Relaxed structures from a DFT study of HBr adsorbed on bare In0.5Ga0.5As(110)

They can include metastable forms and reference structures, such as a clean host or a free molecule. Learned potentials proposed many of the starting structures, and made any amorphous part.

A slab (As30BrGa15HIn15), relaxed in r2SCAN+rVV10 with the first 24 atoms held:
62
Lattice="10.1604 0 0 -0.0606 14.3474 0 0 0 26" pbc="T T F"
As 9.29 2.441 5
As 2.495 7.223 5.001
As 5.863 12.005 5.002
As 2.868 0.101 5.187
As 6.235 4.884 5.186
As 9.6 9.665 5.185
In 0.324 0.246 5.726
In 3.692 5.027 5.726
In 7.057 9.808 5.729
Ga 7.025 2.679 5.833
Ga 0.23 7.46 5.834
Ga 3.598 12.243 5.835
As 5.894 1.146 7.337
In 0.028 3.471 7.277
As 9.26 5.927 7.338
In 3.393 8.253 7.279
As 2.467 10.711 7.339
In 6.761 13.036 7.279
Ga 3.418 1.101 7.382
Ga 6.785 5.884 7.382
Ga -0.008 10.668 7.379
As 2.648 3.445 7.492
As 6.013 8.226 7.495
As 9.381 13.01 7.493
As 5.931 4.771 9.445
As 9.278 9.531 9.409
As 2.498 14.335 9.434
In 6.849 2.301 9.495
As 9.473 2.262 9.518
Ga 3.443 4.677 9.494
In 0.06 7.084 9.476
As 2.68 7.051 9.537
Ga 6.793 9.496 9.476
In 3.41 11.876 9.5
As 6.038 11.852 9.55
Ga 0.013 14.253 9.49
As 2.53 3.504 11.474
As 5.901 8.303 11.477
As 9.295 13.179 11.508
As 6.059 1.035 11.642
Ga 0.065 3.354 11.616
As 9.437 5.724 11.581
Ga 3.424 8.251 11.581
In 0.023 10.74 11.558
Ga 6.842 13.057 11.59
In 3.417 1.039 11.715
In 6.806 5.83 11.721
As 2.637 10.598 11.672
Ga 0.456 7.147 13.098
Ga 7.167 2.576 13.166
In 3.696 4.98 13.247
Ga 3.654 12.248 13.166
In 6.778 9.945 13.268
In 0.153 0.052 13.643
As 9.303 9.178 13.57
As 9.492 2.566 13.807
As 2.725 7.353 13.805
As 6.004 12.301 13.831
As 6.157 4.639 13.99
As 2.7 14.277 13.985
H 9.967 9.92 14.701
Br 9.288 12.838 15.441

A slab (As30BrGa15HIn15), relaxed in r2SCAN+rVV10 with the first 24 atoms held:
62
Lattice="10.1604 0 0 -0.0606 14.3474 0 0 0 26" pbc="T T F"
As 9.29 2.441 5
As 2.495 7.223 5.001
As 5.863 12.005 5.002
As 2.868 0.101 5.187
As 6.235 4.884 5.186
As 9.6 9.665 5.185
In 0.324 0.246 5.726
In 3.692 5.027 5.726
In 7.057 9.808 5.729
Ga 7.025 2.679 5.833
Ga 0.23 7.46 5.834
Ga 3.598 12.243 5.835
As 5.894 1.146 7.337
In 0.028 3.471 7.277
As 9.26 5.927 7.338
In 3.393 8.253 7.279
As 2.467 10.711 7.339
In 6.761 13.036 7.279
Ga 3.418 1.101 7.382
Ga 6.785 5.884 7.382
Ga -0.008 10.668 7.379
As 2.648 3.445 7.492
As 6.013 8.226 7.495
As 9.381 13.01 7.493
As 5.926 4.767 9.437
As 9.295 9.552 9.437
As 2.5 14.335 9.441
In 6.846 2.307 9.487
As 9.471 2.272 9.532
Ga 3.442 4.686 9.487
In 0.054 7.095 9.482
As 2.679 7.054 9.536
Ga 6.81 9.473 9.485
As 6.041 11.836 9.533
In 3.417 11.877 9.486
Ga 0.016 14.256 9.482
As 2.534 3.518 11.479
As 5.906 8.307 11.48
As 9.273 13.092 11.465
As 6.07 1.021 11.637
Ga 0.068 3.452 11.59
As 9.439 5.797 11.622
Ga 3.44 8.24 11.591
As 2.645 10.585 11.634
Ga 6.812 13.027 11.58
In 3.442 1.062 11.703
In 6.814 5.85 11.691
In 0.017 10.637 11.693
Ga 7.134 2.605 13.139
Ga 0.335 7.375 13.127
Ga 3.689 12.174 13.142
In 3.671 5.04 13.239
In 7.047 9.822 13.245
In 0.247 0.218 13.307
As 9.476 2.608 13.779
As 2.676 7.383 13.782
As 6.04 12.166 13.772
As 6.14 4.656 13.966
As 9.516 9.427 13.966
As 2.696 14.217 13.971
Br 9.048 13.065 15.659
H 0.179 13.053 16.27

A slab (As30BrGa15HIn15), relaxed in r2SCAN+rVV10 with the first 24 atoms held:
62
Lattice="10.1604 0 0 -0.0606 14.3474 0 0 0 26" pbc="T T F"
As 9.29 2.441 5
As 2.495 7.223 5.001
As 5.863 12.005 5.002
As 2.868 0.101 5.187
As 6.235 4.884 5.186
As 9.6 9.665 5.185
In 0.324 0.246 5.726
In 3.692 5.027 5.726
In 7.057 9.808 5.729
Ga 7.025 2.679 5.833
Ga 0.23 7.46 5.834
Ga 3.598 12.243 5.835
As 5.894 1.146 7.337
In 0.028 3.471 7.277
As 9.26 5.927 7.338
In 3.393 8.253 7.279
As 2.467 10.711 7.339
In 6.761 13.036 7.279
Ga 3.418 1.101 7.382
Ga 6.785 5.884 7.382
Ga -0.008 10.668 7.379
As 2.648 3.445 7.492
As 6.013 8.226 7.495
As 9.381 13.01 7.493
As 5.927 4.756 9.43
As 9.29 9.542 9.432
As 2.499 14.344 9.44
In 6.845 2.295 9.5
As 9.47 2.271 9.529
Ga 3.443 4.674 9.495
In 0.056 7.083 9.49
As 2.685 7.051 9.54
Ga 6.817 9.473 9.478
As 6.031 11.83 9.519
In 3.404 11.891 9.48
Ga 0.016 14.258 9.491
As 2.531 3.502 11.481
As 5.907 8.291 11.468
Ga 6.893 13.108 11.456
As 9.329 13.154 11.509
Ga 0.064 3.412 11.612
As 9.447 5.78 11.624
Ga 3.431 8.223 11.611
As 2.588 10.564 11.598
In 3.407 1.034 11.729
As 6.054 1.038 11.669
In 6.817 5.82 11.684
In -0.04 10.664 11.678
Ga 0.349 7.349 13.13
Ga 3.419 12.206 13.145
Ga 7.174 2.608 13.173
In 3.678 5.014 13.241
In 7.165 9.612 13.295
As 5.859 11.907 13.398
In 0.094 0.098 13.645
As 9.5 2.615 13.799
As 2.688 7.36 13.793
As 6.144 4.66 13.97
As 9.613 9.435 14.012
As 2.663 14.264 14.023
H 6.311 12.726 14.576
Br 9.022 13.071 15.466
